Relaxed structures: I-42d CuGaS2(110) on F-43m NbRuSb(110)

2 cells of CuGaS2(110) on 3 of NbRuSb(110), with [1-10] along [1-1-2]; the film is strained by +1.8% and +0.4% in the plane and −0.9% along its normal. The learned potential PET-MAD placed the film on the substrate, for up to three pairs of terminations. DFT then relaxed up to 6 Å on each side of the interface, with the rest of the substrate held and the rest of the film rigid, and the same atoms of each slab alone.

The interface (24 Cu, 24 Ga, 33 Nb, 33 Ru, 48 S and 33 Sb atoms), relaxed in r2SCAN+rVV10:
195
Lattice="4.3486 6.1499 0 -8.6973 6.1499 0 0 0 60.48" pbc="T T F"
Sb -4.35 3.187 7.905
Sb -0.001 3.187 7.905
Sb -4.35 9.337 7.905
Nb 0 0.055 8.193
Ru -2.171 1.536 8.215
Nb -4.349 6.205 8.193
Nb 0 6.205 8.193
Ru -6.52 7.686 8.215
Ru -2.171 7.686 8.215
Nb -2.174 3.064 10.162
Ru -4.349 4.665 10.221
Ru 0 4.665 10.221
Nb -6.523 9.214 10.162
Nb -2.174 9.214 10.162
Ru -4.349 10.815 10.221
Sb -6.522 6.14 10.287
Sb -2.174 6.14 10.287
Sb 2.175 6.14 10.287
Nb 0 0.014 12.423
Ru -2.175 1.543 12.423
Sb -4.349 3.084 12.379
Sb 0 3.084 12.379
Nb -4.348 6.164 12.423
Nb 0 6.164 12.423
Ru -6.524 7.693 12.423
Ru -2.175 7.693 12.423
Sb -4.349 9.234 12.379
Nb -2.174 3.075 14.57
Nb 2.174 3.075 14.57
Ru -4.349 4.612 14.57
Ru 0 4.612 14.57
Sb -6.523 6.15 14.57
Sb -2.174 6.15 14.57
Sb 2.174 6.15 14.57
Nb -2.174 9.225 14.57
Ru -4.349 10.762 14.57
Nb 0 0 16.745
Ru -2.174 1.538 16.745
Sb -4.349 3.075 16.745
Sb 0 3.075 16.745
Nb -4.349 6.15 16.745
Nb 0 6.15 16.745
Ru -6.523 7.687 16.745
Ru -2.174 7.687 16.745
Sb -4.349 9.225 16.745
Nb -2.174 3.075 18.919
Nb 2.174 3.075 18.919
Ru -4.349 4.612 18.919
Ru 0 4.612 18.919
Sb -6.523 6.15 18.919
Sb -2.174 6.15 18.919
Sb 2.174 6.15 18.919
Nb -2.174 9.225 18.919
Ru -4.349 10.762 18.919
Nb 0 0 21.093
Ru -2.174 1.538 21.093
Sb -4.349 3.075 21.093
Sb 0 3.075 21.093
Nb -4.349 6.15 21.093
Nb 0 6.15 21.093
Ru -6.523 7.687 21.093
Ru -2.174 7.687 21.093
Sb -4.349 9.225 21.093
Nb -2.174 3.075 23.268
Nb 2.174 3.075 23.268
Ru -4.349 4.612 23.268
Ru 0 4.612 23.268
Sb -6.523 6.15 23.268
Sb -2.174 6.15 23.268
Sb 2.174 6.15 23.268
Nb -2.174 9.225 23.268
Ru -4.349 10.762 23.268
Ru -2.17 1.555 25.418
Sb -4.361 3.087 25.446
Sb 0.022 3.084 25.445
Nb -8.685 6.145 25.442
Nb -4.353 6.15 25.436
Nb 0.001 6.155 25.428
Ru -2.19 7.693 25.431
Sb -4.371 9.232 25.444
Ru -6.527 7.679 25.453
Sb 2.193 6.13 27.534
Nb -2.147 3.081 27.59
Ru 0.019 4.625 27.623
Ru -4.355 4.663 27.616
Sb -2.159 6.138 27.593
Sb -6.545 6.156 27.63
Nb -2.246 9.191 27.62
Nb -6.499 9.204 27.703
Ru -4.349 10.739 27.651
Sb -0.049 9.129 29.548
Ru 2.172 7.669 29.642
Ru -2.184 7.591 29.728
Nb -0.028 0.022 29.821
Sb -0.088 3.131 29.785
Nb -4.333 6.143 29.798
Nb 0.067 6.157 29.79
Ru -6.554 7.654 29.799
Sb -4.262 9.274 29.946
S 2.228 5.672 31.136
Ga -6.535 4.989 31.273
S -3.295 4.696 31.874
Ga -1.003 4.912 31.931
S -1.142 7.253 31.903
Cu 0.882 8.497 31.921
S -7.667 7.052 31.968
Cu -5.473 7.91 31.999
Ga 2.088 5.475 33.49
S -2.18 1.627 33.7
Cu 0.083 2.062 33.682
S -2.066 10.55 33.65
S 0.104 4.36 33.823
Ga -4.365 5.305 33.828
S -4.235 7.619 33.773
Cu -2.03 8.303 33.757
S -5.395 10.791 35.379
Cu -3.187 11.418 35.481
Ga -3.196 2.301 35.607
S -3.155 4.584 35.608
Cu -1.007 5.308 35.568
S -7.492 7.572 35.585
S -0.961 7.577 35.608
Ga -5.383 8.491 35.572
S -2.078 1.496 37.415
Ga 0.091 2.268 37.411
S -6.43 4.569 37.406
S 0.092 4.569 37.406
Cu -4.269 5.349 37.409
Cu 2.254 5.349 37.409
S -4.253 7.646 37.415
Ga -2.084 8.417 37.411
Cu -3.179 2.275 39.266
S -3.167 4.572 39.264
Ga -7.52 5.343 39.269
Ga -0.998 5.343 39.269
S -7.516 7.644 39.274
S -0.993 7.644 39.274
Cu -5.354 8.425 39.266
S -5.341 10.722 39.264
S -2.082 1.494 41.122
Cu 0.079 2.274 41.126
S -6.427 4.571 41.132
S 0.096 4.571 41.132
Ga -4.258 5.342 41.128
Ga 2.265 5.342 41.128
S -4.256 7.644 41.122
Cu -2.095 8.424 41.126
Ga -3.172 2.268 42.986
S -3.167 4.569 42.991
Cu -7.528 5.35 42.982
Cu -1.005 5.35 42.982
S -7.516 7.647 42.98
S -0.993 7.647 42.98
Ga -5.346 8.418 42.986
S -5.342 10.719 42.991
S -2.078 1.496 44.848
Ga 0.091 2.268 44.844
S -6.43 4.569 44.839
S 0.092 4.569 44.839
Cu -4.269 5.349 44.842
Cu 2.254 5.349 44.842
S -4.253 7.646 44.848
Ga -2.084 8.417 44.844
Cu -3.179 2.275 46.699
S -3.167 4.572 46.696
Ga -7.52 5.343 46.702
Ga -0.998 5.343 46.702
S -7.516 7.644 46.707
S -0.993 7.644 46.707
Cu -5.354 8.425 46.699
S -5.341 10.722 46.696
S -2.097 1.5 48.546
S -4.271 7.65 48.546
Cu 0.064 2.269 48.584
S -6.409 4.57 48.569
S 0.114 4.57 48.569
Ga -4.239 5.352 48.563
Ga 2.284 5.352 48.563
Cu -2.11 8.419 48.584
S -3.113 4.562 50.397
S -7.529 7.559 50.421
S -1.006 7.559 50.421
Ga -5.408 8.417 50.413
Ga 1.115 8.417 50.413
S -5.287 10.712 50.397
Cu -0.845 5.172 50.58
Cu -3.019 11.322 50.58
Ga -0.212 2.63 51.735
Cu -4.607 5.518 51.748
Cu 1.916 5.518 51.748
Ga -2.386 8.78 51.735
S -2.12 1.549 52.255
S -4.294 7.699 52.255
S -6.435 4.604 52.576
S 0.088 4.604 52.576

The strained slab of I-42d CuGaS2(110) alone (24 Cu, 24 Ga and 48 S atoms), relaxed in r2SCAN+rVV10:
96
Lattice="4.3486 6.1499 0 -8.6973 6.1499 0 0 0 34.56" pbc="T T F"
S -7.538 7.782 6.771
S -1.016 7.782 6.77
S -3.214 4.707 7.062
S 3.31 4.707 7.061
Cu -3.525 2.529 7.566
Ga -7.822 5.79 7.584
Ga -1.3 5.791 7.584
Cu -5.699 8.679 7.566
Cu 0.197 2.212 8.75
Cu -1.976 8.361 8.75
S -2.046 1.581 8.942
S -6.455 4.576 8.915
S 0.068 4.576 8.914
Ga -4.328 5.43 8.907
Ga 2.196 5.43 8.907
S -4.22 7.731 8.942
Cu -7.559 5.43 10.749
Cu -1.036 5.429 10.749
Ga -3.177 2.377 10.781
S -3.203 4.673 10.785
S -7.517 7.738 10.767
S -0.994 7.737 10.767
Ga -5.351 8.527 10.781
S -5.378 10.823 10.785
S -2.099 1.59 12.638
Ga 0.07 2.362 12.634
S -6.451 4.663 12.629
S 0.071 4.663 12.629
Cu -4.29 5.443 12.633
Cu 2.233 5.443 12.633
S -4.274 7.74 12.638
Ga -2.105 8.511 12.634
Cu -3.2 2.369 14.489
S -3.188 4.666 14.487
Ga -7.541 5.437 14.492
Ga -1.018 5.437 14.492
S -7.537 7.739 14.497
S -1.014 7.739 14.497
Cu -5.375 8.519 14.489
S -5.362 10.816 14.487
S -2.103 1.588 16.346
Cu 0.058 2.368 16.349
S -4.277 7.738 16.346
Cu -2.116 8.518 16.349
S -6.448 4.665 16.355
S 0.075 4.665 16.355
Ga -4.279 5.436 16.351
Ga 2.244 5.436 16.351
Ga -3.193 2.362 18.209
S -3.188 4.664 18.214
Cu -7.549 5.444 18.206
Cu -1.026 5.444 18.206
S -7.537 7.741 18.203
S -1.014 7.741 18.203
Ga -5.367 8.512 18.209
S -5.363 10.813 18.214
S -2.099 1.59 20.071
Ga 0.07 2.362 20.067
S -6.451 4.663 20.062
S 0.071 4.663 20.062
Cu -4.29 5.443 20.065
Cu 2.233 5.443 20.065
S -4.274 7.74 20.071
Ga -2.105 8.511 20.067
Cu -3.2 2.369 21.922
S -3.188 4.666 21.92
Ga -7.541 5.437 21.925
Ga -1.018 5.437 21.925
S -7.537 7.739 21.93
S -1.014 7.739 21.93
Cu -5.375 8.519 21.922
S -5.362 10.816 21.92
S -2.118 1.594 23.769
Cu 0.043 2.363 23.807
S -6.43 4.664 23.792
S 0.093 4.664 23.792
Ga -4.26 5.446 23.786
Ga 2.263 5.446 23.786
S -4.292 7.744 23.769
Cu -2.131 8.513 23.807
Ga -3.254 2.361 25.636
S -3.134 4.656 25.62
S -7.55 7.653 25.645
S -1.027 7.653 25.645
Ga -5.429 8.511 25.636
S -5.308 10.806 25.62
Cu -7.389 5.266 25.803
Cu -0.866 5.266 25.803
Ga -0.233 2.724 26.959
Cu -4.628 5.612 26.971
Cu 1.895 5.612 26.971
Ga -2.407 8.874 26.959
S -2.141 1.643 27.478
S -4.315 7.793 27.478
S -6.456 4.698 27.799
S 0.067 4.698 27.799
